Fr2PI4Br (I4mm)

This crystal was built from Fr2PBr5 (I4mm; itself a constructed crystal) by replacing 80% of the Br by I in an ordered pattern.

How was it computed?
HSE06: hybrid DFT, gave the structure
r2SCAN: meta-GGA DFT, relaxed for itself
PET-MAD-S 1.6: machine-learned potential, relaxed for itself

Computing times, on virtual CPUs of a shared AMD EPYC server
Method | k-points | One run
HSE06 | 4×4×4 | 98 s on 6 CPUs
r2SCAN | 4×4×4 | 95 s on 1 CPU
r2SCAN+D3(BJ)-ATM | 4×4×4 | 56 s on 1 CPU
PBE0 | 2×2×2 | 68 s on 1 CPU
PET-MAD-S 1.6 | n/a | under 1 s on 1 CPU
One run is the wall time to compute the 8-atom cell from scratch, at fixed geometry with those k-points, plus any analysis of its bands, orbitals and charges, which differs between methods. Semilocal runs correct the energies, forces and stresses of PBE0 for a coarse k-mesh, and a single run's time leaves them out.

Spin-orbit coupling is left out of the properties listed below, though the crystal holds I. The formation energy's elemental references include the Br2 molecule, the I2 molecule and orthorhombic P.

Where are the atoms?
The crystal is tetragonal (I4mm). Its primitive cell in extended XYZ format, in Å:
8
Lattice="0 5.3185 -6.147 0 5.3185 6.147 6.147 -5.3185 0" pbc="T T T"
P 0 8.225 0
Br 0 10.476 0
I 0 7.986 -2.792
I 2.792 7.986 0
I 0 7.986 2.792
I 3.355 2.667 0
Fr 3.073 0.004 -3.073
Fr 3.073 0.004 3.073

P has 1 Br at 2.25 and 4 I at 2.80 Å.

What does the calculation predict?
Property | HSE06 | r2SCAN | PET-MAD-S 1.6
Band gap (eV) | 2.73 | 2.16 | n/a
Formation energy (eV/atom) | −0.977 | −1.103 | −1.131
Volume per atom (Å³) | 50.24 | 48.97 | 46.50
Bulk modulus (GPa) | n/a | n/a | 11
Harmonic-mean electron mass (m_e) | n/a | 0.610 | n/a
Harmonic-mean hole mass (m_e) | n/a | 1.42 | n/a

In HSE06 the gap is indirect.

What is known of its stability?
At 0 K, HSE06 finds no imaginary vibration at the zone centre, though PBEsol in a DFT program finds a vibration that is very soft or unstable.